Relaxed structures from a DFT study of randomly placed interstitial H atoms in WSi2 (I4/mmm); 3.2 per 100 lattice sites

They can include metastable forms, forms that only their symmetry keeps from distorting, and reference structures, such as a clean host or a free molecule. Many lattices were held, and may come from another functional. Learned potentials proposed many of the starting structures, and made any amorphous part.

A periodic cell (6 H, 126 Si and 63 W atoms), relaxed in PBEsol with the lattice free:
195
Lattice="-11.2423 4.8203 3.914 6.4221 9.6387 7.8244 1.6067 8.0314 -11.7366" pbc="T T T"
Si 0.004 9.623 -10.424
Si 1.607 8.028 -9.114
Si -1.581 11.233 -9.102
Si 1.611 11.249 -9.113
W -0.001 6.422 -7.823
W -3.201 9.635 -7.816
W -0.004 9.638 -7.822
W 3.208 9.643 -7.817
W -9.633 12.851 -7.818
Si -1.6 8.025 -6.524
Si 1.581 8.032 -6.543
Si -8.033 11.24 -6.519
Si -4.82 11.254 -6.51
Si -1.602 11.252 -6.52
Si 1.584 11.264 -6.539
Si -3.202 6.42 -5.208
Si -0.005 6.421 -5.21
Si -6.43 9.636 -5.208
Si -3.205 9.639 -5.204
Si -0.004 9.646 -5.208
Si 3.209 9.791 -5.246
Si -6.429 12.853 -5.206
Si -3.21 12.853 -5.207
Si 0 12.858 -5.206
Si 3.214 12.861 -5.209
Si 6.425 16.048 -5.209
Si -6.428 16.069 -5.205
Si -3.219 16.064 -5.211
Si 0.003 16.063 -5.21
Si 3.216 16.054 -5.211
W -1.603 4.821 -3.903
W 1.605 4.818 -3.912
W -4.817 8.032 -3.915
W -1.599 8.033 -3.913
W 1.602 8.034 -3.909
W -8.032 11.242 -3.903
W -4.821 11.244 -3.907
W 1.603 11.249 -3.911
W 4.818 11.243 -3.911
W -1.603 11.25 -3.903
W -4.821 14.458 -3.916
W -1.611 14.459 -3.914
W 1.608 14.459 -3.913
W 4.823 14.452 -3.914
W 1.609 17.665 -3.902
W 4.818 17.667 -3.912
Si 0.015 3.21 -2.632
Si -3.225 6.441 -2.635
Si 0.02 6.438 -2.626
Si -9.664 9.62 -2.632
Si -6.423 9.605 -2.644
Si -3.205 9.624 -2.635
Si 0.016 9.628 -2.627
Si 3.209 9.657 -2.6
Si -6.419 12.876 -2.643
Si -3.213 12.876 -2.631
Si 0.011 12.88 -2.627
Si 3.217 12.851 -2.617
Si -0.025 16.037 -2.628
Si 3.239 16.033 -2.63
Si -6.404 16.084 -2.628
Si -3.219 16.061 -2.619
Si 6.426 16.057 -2.615
Si -0.03 19.119 -2.59
Si -4.817 4.817 -1.315
Si 1.602 4.826 -1.289
Si -1.599 4.96 -1.334
Si -8.039 8.026 -1.302
Si -4.816 8.047 -1.313
Si -1.594 8.046 -1.299
Si 1.608 8.038 -1.285
Si -8.048 11.104 -1.337
Si -4.96 11.247 -1.335
Si 4.818 11.247 -1.291
Si -1.455 11.256 -1.333
Si 1.615 11.251 -1.291
Si 1.612 14.445 -1.292
Si 4.823 14.448 -1.293
Si -4.819 14.465 -1.294
Si -1.61 14.457 -1.291
Si 1.626 17.492 -1.328
Si -1.638 17.645 -1.281
Si -4.817 17.669 -1.293
Si 4.824 17.659 -1.291
Si -1.636 20.879 -1.278
H -1.603 3.201 -0.913
H -3.207 11.246 -0.91
H -8.026 12.857 -0.915
H 1.61 19.225 -0.902
W -3.221 3.211 0.007
W 0.004 3.217 0.01
W -6.435 6.433 -0.005
W -3.202 6.435 -0.006
W -0.002 6.43 0.004
W 3.207 6.431 0.002
W -6.428 9.638 0.001
W -3.211 9.628 0.008
W -0.001 9.642 0.002
W 3.209 9.641 0.002
W 6.42 12.846 0
W -6.415 12.853 0.009
W -3.217 12.859 0.007
W -0.001 12.858 0.003
W 3.211 12.853 0.002
W -3.216 16.055 0.003
W -0.002 16.062 0.002
W 3.22 16.059 0.004
W -3.21 19.274 0.003
W -0.015 19.27 0.001
H -4.823 6.468 0.905
Si -4.788 4.707 1.325
Si -1.599 4.834 1.314
Si 1.607 4.83 1.303
Si -8.051 4.968 1.325
Si -8.044 8.044 1.302
Si -1.594 8.039 1.303
Si 1.612 8.038 1.302
Si -4.821 8.193 1.349
Si -8.034 11.243 1.313
Si 1.608 11.249 1.299
Si 4.814 11.243 1.295
Si -4.827 11.256 1.319
Si -1.591 11.252 1.312
Si 4.82 14.449 1.297
Si -4.823 14.466 1.306
Si -1.608 14.456 1.302
Si 1.611 14.459 1.299
Si -4.815 17.67 1.298
Si -1.614 17.66 1.302
Si 1.605 17.653 1.313
Si -6.426 3.332 2.616
Si -9.66 6.442 2.633
Si -3.189 6.437 2.638
Si 0.006 6.43 2.623
Si 3.214 6.428 2.621
Si -6.43 6.452 2.648
Si 0.006 9.64 2.621
Si 3.214 9.639 2.617
Si -6.451 9.658 2.641
Si -3.184 9.656 2.639
Si 3.212 12.849 2.617
Si 6.413 12.849 2.614
Si -6.426 12.86 2.63
Si -3.213 12.857 2.626
Si 0.003 12.855 2.62
Si -3.216 16.06 2.621
Si -0.006 16.06 2.618
Si -3.215 19.274 2.618
W -8.037 4.823 3.909
W -4.817 4.821 3.908
W -1.61 4.825 3.914
W 1.604 4.822 3.914
W -8.041 8.034 3.916
W -4.821 8.039 3.908
W -1.603 8.036 3.916
W 1.605 8.032 3.913
W -4.82 11.244 3.914
W -1.603 11.249 3.917
W 1.605 11.245 3.914
W 4.817 11.241 3.921
W -4.822 14.46 3.916
W -1.607 14.457 3.916
W 1.606 14.462 3.914
W -1.611 17.667 3.912
Si -9.64 6.429 5.221
Si -6.428 6.431 5.214
Si -3.21 6.436 5.212
Si 0.001 6.43 5.208
Si 3.214 6.424 5.204
Si -6.429 9.642 5.213
Si -3.216 9.64 5.21
Si 0.003 9.636 5.206
Si 3.191 9.62 5.192
Si 3.192 12.849 5.189
Si -6.426 12.854 5.211
Si -3.219 12.852 5.204
Si 0.001 12.851 5.202
Si -3.22 16.062 5.203
Si -0.005 16.063 5.198
Si 4.818 11.09 6.488
Si -4.825 11.242 6.526
Si -1.606 11.227 6.513
Si 1.604 11.235 6.524
Si -4.827 14.462 6.524
Si -1.611 14.462 6.51
W -6.423 9.639 7.823
W -3.219 9.634 7.822
W -3.216 12.847 7.821
W -6.42 12.851 7.827
W 0.016 12.855 7.828
W -3.215 16.067 7.824
H -1.609 12.834 8.737
Si -4.827 11.237 9.119
Si 1.629 11.226 9.112
Si -4.804 14.443 9.107

A periodic cell (6 H, 126 Si and 63 W atoms), relaxed in PBEsol with the lattice free:
195
Lattice="-11.2408 4.8164 3.9097 6.4232 9.6309 7.8209 -1.6071 8.0282 -11.7334" pbc="T T T"
Si -1.607 8.038 -9.123
Si -8.031 11.238 -9.119
Si -4.819 11.234 -9.119
Si -1.612 11.234 -9.118
W -6.424 9.634 -7.823
W -3.215 9.631 -7.821
W -0.004 9.629 -7.821
W -3.214 12.841 -7.823
W -0.002 12.841 -7.822
Si -1.463 4.827 -6.485
Si -4.823 8.033 -6.534
Si -1.611 8.035 -6.532
Si -4.82 11.241 -6.533
Si -1.609 11.24 -6.534
Si -11.264 11.26 -6.546
Si -8.01 11.254 -6.543
Si -9.635 9.785 -5.251
Si -3.22 6.438 -5.196
Si 0.019 6.442 -5.197
Si -6.423 9.64 -5.213
Si -3.228 9.638 -5.224
Si 0.011 9.639 -5.226
Si -3.216 12.849 -5.214
Si -9.633 12.858 -5.213
Si -6.424 12.85 -5.212
Si 0.003 12.851 -5.216
Si -9.66 16.037 -5.197
Si -6.399 16.039 -5.195
Si -3.208 16.056 -5.207
Si 0 16.057 -5.209
W -1.604 4.822 -3.92
W -8.024 8.025 -3.907
W -4.827 8.022 -3.913
W -1.607 8.019 -3.915
W -11.243 11.242 -3.913
W -8.028 11.24 -3.913
W -4.824 11.242 -3.902
W 1.606 11.243 -3.915
W -1.606 11.254 -3.912
W -4.817 14.449 -3.912
W -1.605 14.449 -3.914
W -8.032 14.452 -3.914
W 1.609 14.452 -3.917
W -4.816 17.657 -3.911
H -1.608 9.635 -3.011
Si -0.002 3.21 -2.613
Si -6.425 6.407 -2.612
Si -3.22 6.407 -2.619
Si 0.004 6.408 -2.621
Si -9.628 9.645 -2.603
Si -6.446 9.615 -2.626
Si -3.364 9.609 -2.596
Si 0.151 9.621 -2.597
Si -9.633 12.85 -2.625
Si -6.441 12.879 -2.633
Si -3.216 12.875 -2.636
Si 0.016 12.874 -2.637
Si 3.217 12.852 -2.63
Si -9.632 16.059 -2.621
Si -6.423 16.06 -2.617
Si -3.21 16.058 -2.62
Si -0.002 16.063 -2.625
Si 3.208 16.063 -2.628
Si -4.823 4.803 -1.293
Si -1.611 4.806 -1.298
Si -11.227 8.008 -1.276
Si -8.029 8.018 -1.287
Si -4.839 7.993 -1.286
Si -1.615 7.995 -1.299
Si 1.633 8.004 -1.303
Si -8.033 11.237 -1.3
Si -4.982 11.262 -1.333
Si -1.474 11.269 -1.328
Si 1.628 11.266 -1.299
Si -8.033 14.456 -1.3
Si -4.819 14.46 -1.3
Si -1.605 14.46 -1.304
Si 1.601 14.458 -1.315
Si -8.025 17.667 -1.303
Si -4.814 17.663 -1.299
Si -1.613 17.666 -1.301
Si 1.601 17.667 -1.305
Si -4.817 20.87 -1.299
H -3.233 11.242 -0.908
W -0.003 0.004 -0.003
W -3.214 3.212 -0.002
W 0 3.215 -0.002
W -9.631 6.421 0.003
W -6.425 6.417 0.003
W -3.213 6.417 -0.003
W 0.006 6.411 -0.007
W -9.63 9.631 -0.004
W -6.421 9.63 -0.002
W -3.215 9.616 -0.005
W 0.004 9.646 -0.022
W 3.211 9.637 0
W -9.63 12.842 -0.003
W -6.431 12.848 0.001
W 0.004 12.842 -0.002
W 3.217 12.832 -0.008
W -3.213 12.851 0.001
W -3.211 16.047 0.007
W -6.426 16.054 -0.003
W 0.001 16.054 -0.004
W 3.211 16.065 -0.009
W -6.425 19.268 -0.005
W -3.214 19.268 0.008
H 0.003 8.026 0.897
H 3.216 14.45 0.899
Si -1.608 1.607 1.291
Si -8.029 4.811 1.299
Si -4.823 4.808 1.293
Si -1.609 4.805 1.293
Si 1.603 4.803 1.296
Si -8.034 8.016 1.295
Si -4.829 8.013 1.298
Si -1.745 8.013 1.336
Si 1.751 8.024 1.339
Si -8.028 11.229 1.286
Si -4.833 11.236 1.303
Si -1.6 11.234 1.306
Si 1.606 11.242 1.297
Si -4.842 14.443 1.281
Si -1.588 14.44 1.283
Si -8.025 14.462 1.289
Si 1.469 14.455 1.331
Si -4.836 17.662 1.271
Si -1.589 17.665 1.272
Si -9.64 6.415 2.616
Si -6.427 6.412 2.618
Si -3.222 6.389 2.625
Si -0.001 6.394 2.632
Si 3.207 6.394 2.646
Si -9.633 9.615 2.609
Si -6.421 9.609 2.603
Si -3.223 9.64 2.629
Si 0 9.645 2.634
Si 3.206 9.665 2.644
Si -3.21 12.841 2.617
Si -0.012 12.821 2.631
Si 3.211 12.826 2.634
Si -6.425 12.852 2.605
Si -3.205 15.913 2.574
Si -6.415 16.058 2.609
Si -0.018 16.068 2.623
Si -6.415 19.272 2.595
H -3.214 17.671 2.997
W -8.03 4.817 3.911
W -4.816 4.816 3.911
W -8.03 8.027 3.909
W -4.814 8.024 3.909
W -1.608 8.023 3.9
W 1.607 8.027 3.901
W -8.037 11.231 3.903
W -4.811 11.239 3.904
W -1.614 11.236 3.909
W 1.601 11.239 3.911
W 4.818 11.239 3.913
W -1.606 14.446 3.91
W 1.598 14.446 3.9
W -4.819 14.451 3.909
W -4.828 17.657 3.916
H -6.422 11.226 4.823
Si -9.641 6.422 5.199
Si -6.422 6.413 5.203
Si -3.207 6.419 5.203
Si -0.002 6.423 5.205
Si 3.216 6.425 5.206
Si -6.419 9.478 5.247
Si -3.206 9.624 5.21
Si -0.002 9.629 5.209
Si 3.212 9.63 5.211
Si -3.207 12.843 5.211
Si 0 12.836 5.212
Si 3.21 12.843 5.206
Si -6.415 12.983 5.249
Si -3.206 16.041 5.219
Si -6.42 16.059 5.212
Si 4.819 8.032 6.523
Si -4.791 11.234 6.545
Si -1.604 11.235 6.529
Si 1.605 11.235 6.529
Si 4.815 11.239 6.528
Si -1.603 14.44 6.533
Si -4.794 14.458 6.545
W -6.419 9.625 7.813
W -0.001 9.631 7.82
W 3.21 9.633 7.818
W -6.422 12.846 7.811
W -3.21 12.842 7.822
W -0.002 12.84 7.822
Si -4.816 11.238 9.115
Si -1.604 11.238 9.115
Si 1.604 11.238 9.113
Si -4.818 14.446 9.119

A periodic cell (6 H, 126 Si and 63 W atoms), relaxed in PBEsol with the lattice free:
195
Lattice="-4.8177 -4.8179 11.7302 -9.6411 9.6379 -0.0013 -6.4265 -9.6359 -7.8214" pbc="T T T"
Si -8.035 -8.032 -6.516
Si -11.249 -4.82 -6.525
Si -14.461 -1.604 -6.524
Si -9.646 -6.43 -5.201
Si -6.434 -6.434 -5.2
Si -12.853 -3.21 -5.205
Si -9.645 -3.221 -5.206
Si -16.064 0.004 -5.2
Si -12.86 -0.002 -5.201
W -8.035 -8.031 -3.909
W -11.246 -4.813 -3.915
W -8.035 -4.819 -3.916
W -4.822 -4.822 -3.914
W -14.459 -1.606 -3.913
W -11.249 -1.604 -3.912
W -8.034 -1.606 -3.912
W -14.459 1.608 -3.911
W -11.259 1.611 -3.903
Si -9.635 -9.637 -2.618
Si -12.845 -6.415 -2.622
Si -9.638 -6.421 -2.621
Si -6.432 -6.432 -2.617
Si -16.063 -3.196 -2.621
Si -12.854 -3.21 -2.618
Si -9.644 -3.212 -2.618
Si -6.45 -3.238 -2.625
Si -3.366 -3.235 -2.59
Si -16.064 0.003 -2.619
Si -12.859 -0.003 -2.613
Si -9.649 -0.012 -2.6
Si -6.447 0.018 -2.625
Si -12.863 3.21 -2.612
Si -9.642 3.215 -2.601
Si -11.23 -8.031 -1.311
Si -8.03 -8.031 -1.297
Si -14.44 -4.794 -1.292
Si -11.238 -4.809 -1.3
Si -8.034 -4.817 -1.297
Si -4.841 -4.847 -1.283
Si -17.664 -1.6 -1.302
Si -14.458 -1.602 -1.295
Si -11.251 -1.608 -1.292
Si -8.046 -1.608 -1.293
Si -4.977 -1.589 -1.322
Si -1.46 -1.577 -1.314
Si -14.461 1.604 -1.293
Si -11.254 1.604 -1.288
Si -8.038 1.604 -1.287
Si -4.831 1.604 -1.29
Si -11.248 4.795 -1.279
Si -8.018 4.794 -1.281
H -3.216 -1.603 -0.908
W -9.633 -12.842 -0.003
W -9.635 -9.637 0.009
W -12.851 -6.413 -0.005
W -9.637 -6.416 -0.003
W -6.428 -6.422 0
W -16.062 -3.211 -0.005
W -12.85 -3.213 0
W -9.636 -3.211 -0.002
W -6.426 -3.213 -0.002
W -3.215 -3.223 -0.003
W -16.066 0.002 -0.001
W -12.855 -0.001 0
W -9.64 0.002 0
W -6.431 0.002 0.003
W -3.216 0.01 0.006
W -12.856 3.218 -0.001
W -9.64 3.214 0
W -6.427 3.208 0.002
W -3.219 3.202 0.002
W -9.636 6.425 -0.012
H -12.846 -8.028 0.909
Si -11.24 -11.265 1.279
Si -14.614 -8.009 1.318
Si -11.094 -7.999 1.316
Si -8.005 -8.008 1.284
Si -17.666 -4.806 1.29
Si -14.461 -4.808 1.292
Si -11.24 -4.806 1.292
Si -8.031 -4.813 1.292
Si -4.824 -4.82 1.298
Si -17.649 -1.624 1.278
Si -14.456 -1.604 1.289
Si -11.247 -1.606 1.29
Si -8.033 -1.608 1.293
Si -4.832 -1.607 1.311
Si -1.593 -1.606 1.31
Si -14.457 1.61 1.29
Si -11.252 1.607 1.288
Si -8.038 1.608 1.295
Si -4.833 1.603 1.304
Si -11.244 4.82 1.295
Si -8.026 4.82 1.295
Si -13.002 -9.665 2.591
Si -9.481 -9.653 2.584
Si -16.08 -6.394 2.624
Si -12.856 -6.396 2.625
Si -9.617 -6.392 2.624
Si -6.417 -6.419 2.617
Si -19.27 -3.208 2.616
Si -16.058 -3.208 2.615
Si -12.856 -3.213 2.611
Si -9.636 -3.209 2.612
Si -6.422 -3.217 2.616
Si -3.215 -3.208 2.617
Si -16.048 0.003 2.61
Si -12.857 -0.003 2.607
Si -9.639 -0.011 2.598
Si -6.425 -0.004 2.616
Si -3.214 0.001 2.623
Si -12.856 3.221 2.609
Si -9.639 3.227 2.599
Si -6.422 3.217 2.615
Si -9.636 6.426 2.615
H -11.248 -9.639 2.997
W -11.24 -14.444 3.912
W -11.244 -11.251 3.915
W -14.462 -8.03 3.897
W -11.239 -8.018 3.905
W -8.031 -8.024 3.911
W -17.672 -4.81 3.911
W -14.461 -4.822 3.918
W -11.244 -4.82 3.908
W -8.028 -4.814 3.912
W -4.815 -4.814 3.91
W -17.669 -1.606 3.911
W -14.458 -1.604 3.916
W -11.247 -1.606 3.907
W -8.03 -1.607 3.909
W -4.818 -1.606 3.909
W -1.605 -1.606 3.908
W -14.456 1.611 3.91
W -11.256 1.611 3.901
W -8.023 1.607 3.906
W -4.824 1.606 3.914
W -11.246 4.822 3.906
W -8.031 4.821 3.907
H -9.644 1.606 4.811
Si -12.864 -9.638 5.217
Si -9.629 -9.636 5.216
Si -16.094 -6.435 5.195
Si -12.836 -6.438 5.194
Si -9.633 -6.417 5.205
Si -6.417 -6.412 5.199
Si -19.27 -3.209 5.211
Si -16.081 -3.213 5.193
Si -12.834 -3.215 5.184
Si -9.637 -3.222 5.2
Si -6.419 -3.212 5.201
Si -3.21 -3.204 5.199
Si -9.637 -0.145 5.235
Si -16.083 0.017 5.187
Si -12.833 0.013 5.186
Si -6.42 -0.006 5.2
Si -12.851 3.226 5.197
Si -9.639 3.361 5.235
Si -11.246 -8.031 6.527
Si -8.043 -8.021 6.513
Si -14.462 -4.966 6.487
Si -11.251 -4.823 6.52
Si -8.035 -4.815 6.522
Si -4.812 -4.81 6.52
Si -17.679 -1.609 6.524
Si -11.264 -1.626 6.528
Si -8.014 -1.626 6.529
Si -4.808 -1.607 6.521
Si -14.458 -1.468 6.482
Si -14.447 1.622 6.506
Si -11.265 1.613 6.534
Si -8.021 1.607 6.522
Si -11.264 4.847 6.527
H -14.464 -3.224 6.911
W -9.643 -6.421 7.829
W -6.42 -6.409 7.823
W -12.848 -3.212 7.823
W -9.649 -3.215 7.815
W -6.424 -3.214 7.821
W -16.067 -0.005 7.814
W -12.848 -0.004 7.816
W -9.643 -0.005 7.81
W -6.429 -0.015 7.823
W -12.849 3.219 7.82
W -9.642 3.224 7.808
H -16.072 1.61 8.73
Si -8.037 -4.793 9.1
Si -4.796 -4.788 9.105
Si -11.245 -1.608 9.115
Si -8.054 -1.635 9.103
Si -14.305 1.593 9.143
Si -11.24 1.614 9.115
Si -6.425 -3.213 10.437
Si -9.66 -0.024 10.446
Si -12.83 3.238 10.446
W -11.246 1.606 11.725
